Relaxed surfaces of NbTi4Ge3 (P-31m)

Miller indices refer to the conventional cell with roughly a = 7.6 Å, c = 5.2 Å. A slab's termination, or an adsorbate's site, needn't be the most stable one. Unless it was free, the lattice is the bulk crystal's, which may come from another functional.

A (0001) slab (12 Ge, 4 Nb and 16 Ti atoms), relaxed in r2SCAN:
32
Lattice="7.594 0 0 -3.797 6.5766 0 0 0 25.2582" pbc="T T F"
Ti 3.797 2.192 7.517
Ge -1.432 2.517 8.505
Ge 2.334 4.078 8.505
Ge -0.901 6.559 8.505
Ti 5.576 0.013 8.943
Ti 1.02 1.741 8.943
Ti 4.795 4.823 8.943
Nb 0 4.384 9.867
Nb 3.797 2.192 10.006
Ti 1.935 0.011 11.249
Ti 6.617 1.67 11.249
Ti 2.84 4.896 11.249
Ge 1.447 2.566 11.397
Ge -2.298 4.04 11.397
Ge 0.851 6.547 11.397
Ti 3.797 2.192 12.601
Ti 0 4.384 12.657
Ge 2.946 0.03 13.862
Ge 6.095 2.536 13.862
Ge 2.35 4.011 13.862
Ti 0.957 1.681 14.009
Ti -2.82 4.907 14.009
Ti 1.862 6.565 14.009
Nb 0 4.384 15.252
Nb 3.797 2.192 15.391
Ti -0.998 1.754 16.315
Ti 2.777 4.835 16.315
Ti -1.779 6.564 16.315
Ge 4.698 0.018 16.753
Ge 1.463 2.499 16.753
Ge 5.229 4.06 16.753
Ti 0 4.384 17.741

A (0001) slab (12 Ge, 4 Nb and 16 Ti atoms), relaxed in r2SCAN with the first 16 atoms held:
32
Lattice="7.594 0 0 -3.797 6.5766 0 0 0 23.9944" pbc="T T F"
Ti 1.934 0 10.006
Ti -0.967 1.675 10.006
Ti 2.83 4.902 10.006
Ge 4.666 0 10.101
Ge 1.464 2.536 10.101
Ge -2.333 4.041 10.101
Ti 3.797 2.192 11.365
Ti 0 4.384 11.365
Ge 2.928 0 12.629
Ge -1.464 2.536 12.629
Ge 2.333 4.041 12.629
Ti 5.66 0 12.724
Ti 0.967 1.675 12.724
Ti -2.83 4.902 12.724
Nb 3.797 2.192 13.985
Nb 0 4.384 13.985
Ge 2.875 0 7.348
Ge -1.438 2.49 7.348
Ge 2.36 4.087 7.348
Ti 5.597 0 7.656
Ti 0.999 1.73 7.656
Ti -2.798 4.847 7.656
Nb 3.797 2.192 8.58
Nb 0 4.384 8.58
Ti 1.977 0 15.069
Ti -0.989 1.712 15.069
Ti 2.808 4.864 15.069
Ge 4.688 0 15.502
Ge 1.453 2.517 15.502
Ge -2.344 4.06 15.502
Ti 3.797 2.192 16.5
Ti 0 4.384 16.5

A (10-10) slab (12 Ge, 4 Nb and 16 Ti atoms), relaxed in r2SCAN with the first 12 atoms held:
32
Lattice="5.2391 0 0 0 7.594 0 0 0 26.2587" pbc="T T F"
Ge 1.356 2.333 11.431
Ge 3.883 5.261 11.431
Nb 0 0 11.774
Ti 2.62 0 11.774
Ti 3.979 2.83 12.292
Ti 1.26 4.764 12.292
Ge 3.883 0.869 13.967
Ti 1.26 1.863 13.967
Ti 3.979 5.731 13.967
Ge 1.356 6.725 13.967
Ti 3.979 2.83 15.641
Ti 1.26 4.764 15.641
Ge 1.46 2.839 7.32
Ge 3.78 4.755 7.32
Ti 4.111 2.153 7.489
Ti 1.128 5.441 7.489
Ti 1.296 0.975 9.083
Ti 3.943 6.619 9.083
Nb 0 3.797 9.538
Ti 2.62 3.797 9.594
Ge 3.9 1.452 9.92
Ge 1.34 6.142 9.92
Nb 0 0 16.229
Ti 2.62 0 16.221
Ge 1.359 2.348 16.41
Ge 3.881 5.246 16.41
Nb 0 3.797 18.207
Ti 2.62 3.797 18.194
Ti 1.244 1.068 18.643
Ge 3.878 1.482 18.57
Ge 1.361 6.112 18.57
Ti 3.995 6.526 18.643

A (10-12) slab (30 Ge, 10 Nb and 40 Ti atoms), relaxed in r2SCAN:
80
Lattice="7.594 0 0 0 14.1582 0 0 0 26.4764" pbc="T T F"
Ge 2.368 11.695 7.408
Ge 1.409 4.681 7.493
Ti 0.028 6.836 7.991
Nb 3.697 13.887 8.016
Ge 4.646 2.3 8.157
Ge 6.704 9.392 8.164
Ti 6.841 3.643 8.272
Ti 4.498 10.719 8.362
Ti 1.985 2.465 8.545
Ti 1.764 9.552 8.581
Ti 3.775 4.812 8.692
Nb 0.01 11.948 8.661
Ge 2.382 7.095 9.122
Ge 1.404 0.063 9.25
Ti 6.586 0.886 9.185
Ti 4.807 7.975 9.274
Ge 6.098 5.685 9.734
Ge 5.267 12.801 9.811
Ti 2.78 12.053 10.172
Ti 0.969 4.968 10.275
Ti 3.767 0.84 10.368
Nb 0.029 7.898 10.362
Ge 2.951 3.39 10.804
Ti 5.741 10.423 10.807
Ge 0.827 10.505 10.842
Ti 5.65 3.369 10.864
Nb 3.798 5.921 11.162
Ti 7.578 12.994 11.173
Ti 2.876 8.966 11.326
Ti 0.924 1.88 11.407
Ge 6.102 1.008 11.782
Ge 5.278 8.128 11.869
Ge 2.308 13.799 12.239
Ge 1.486 6.751 12.332
Ti 6.638 5.88 12.539
Ti 4.74 12.977 12.637
Nb 3.778 1.839 12.833
Ti 0.021 8.923 12.821
Ti 1.941 4.349 13.212
Ge 6.73 11.426 13.207
Ge 4.661 4.377 13.269
Ti 1.856 11.454 13.264
Nb 0.019 13.964 13.644
Ti 3.776 6.88 13.655
Ti 6.651 2.826 13.839
Ti 4.753 9.923 13.938
Ge 2.311 9.053 14.144
Ge 1.489 2.005 14.237
Ge 6.113 7.675 14.607
Ge 5.289 0.637 14.695
Ti 2.873 13.923 15.069
Ti 0.921 6.837 15.15
Ti 3.813 2.809 15.304
Nb 7.593 9.883 15.314
Ge 2.97 5.298 15.635
Ti 5.741 12.434 15.612
Ti 5.65 5.38 15.67
Ge 0.846 12.413 15.673
Ti 0.03 0.805 16.109
Nb 3.768 7.905 16.115
Ti 2.828 10.835 16.201
Ti 1.017 3.75 16.304
Ge 6.124 3.002 16.666
Ge 5.293 10.119 16.742
Ge 2.393 1.582 17.227
Ti 6.584 7.829 17.202
Ti 4.805 0.759 17.291
Ge 1.415 8.708 17.354
Nb 3.787 3.855 17.815
Ti 0.022 10.991 17.785
Ti 2.033 6.251 17.895
Ti 1.812 13.338 17.931
Ti 6.893 5.084 18.114
Ti 4.55 12.161 18.205
Ge 4.687 6.411 18.313
Ge 6.745 13.504 18.319
Nb 0.1 1.916 18.46
Ti 3.769 8.967 18.486
Ge 2.388 11.123 18.983
Ge 1.429 4.108 19.068

A (2-1-12) slab (30 Ge, 10 Nb and 40 Ti atoms), relaxed in r2SCAN:
80
Lattice="9.2259 0 0 0 13.1532 0 0 0 24.4983" pbc="T T F"
Ge 6.107 0 7.456
Ge 5.555 4.016 7.648
Ge 5.555 9.137 7.648
Ti 1.581 1.755 7.745
Ti 1.581 11.399 7.745
Ti 7.446 2.224 7.865
Ti 7.446 10.93 7.865
Ge 0.254 4.032 7.99
Nb 2.943 4.307 7.964
Nb 2.943 8.847 7.964
Ge 0.254 9.121 7.99
Ti 5.329 6.577 8.172
Ge 8.96 0 8.286
Ti 4.483 1.687 8.526
Ti 0.468 6.577 8.533
Ti 4.483 11.466 8.526
Ge 2.965 6.577 9.41
Ti 7.527 4.892 9.55
Ti 7.527 8.261 9.55
Ti 2.148 0 10.049
Nb 9.058 2.161 10.009
Ge 2.572 2.565 9.984
Ge 2.572 10.588 9.984
Nb 9.058 10.992 10.009
Ti 6.814 0 10.103
Ti 4.443 4.432 10.102
Ti 4.443 8.721 10.102
Ge 6.378 2.544 10.283
Ge 6.378 10.609 10.283
Ti 1.346 4.875 10.59
Ti 1.346 8.278 10.59
Ge 5.935 6.577 10.745
Ge 9.131 0 11.644
Ti 4.456 1.651 11.784
Ti 4.456 11.502 11.784
Ge 8.618 4.01 12.004
Ge 8.618 9.143 12.004
Ti 1.337 2.179 12.249
Nb 5.95 4.347 12.249
Ti 8.299 6.577 12.192
Nb 5.95 8.806 12.249
Ti 1.337 10.974 12.249
Ti 3.601 6.577 12.306
Ge 3.282 4.01 12.494
Ge 3.282 9.143 12.494
Ti 7.445 1.651 12.714
Ti 7.445 11.502 12.714
Ge 2.769 0 12.855
Ge 5.965 6.577 13.753
Ti 1.328 4.875 13.908
Ti 1.328 8.278 13.908
Ge 5.522 2.544 14.215
Ge 5.522 10.609 14.215
Ti 0.526 0 14.449
Ti 5.087 0 14.395
Ti 7.458 4.432 14.396
Ti 7.458 8.721 14.396
Nb 2.843 2.161 14.489
Ge 0.102 2.565 14.515
Ge 0.102 10.588 14.515
Nb 2.843 10.992 14.489
Ti 4.373 4.892 14.949
Ti 4.373 8.261 14.949
Ge 8.936 6.577 15.088
Ti 7.418 1.687 15.972
Ti 2.206 6.577 15.965
Ti 7.418 11.466 15.972
Ge 2.94 0 16.212
Ti 6.572 6.577 16.326
Ge 2.42 4.032 16.508
Nb 8.958 4.307 16.535
Nb 8.958 8.847 16.535
Ge 2.42 9.121 16.508
Ti 4.455 2.224 16.633
Ti 4.455 10.93 16.633
Ti 1.094 1.755 16.753
Ti 1.094 11.399 16.753
Ge 6.346 4.016 16.85
Ge 6.346 9.137 16.85
Ge 5.794 0 17.042
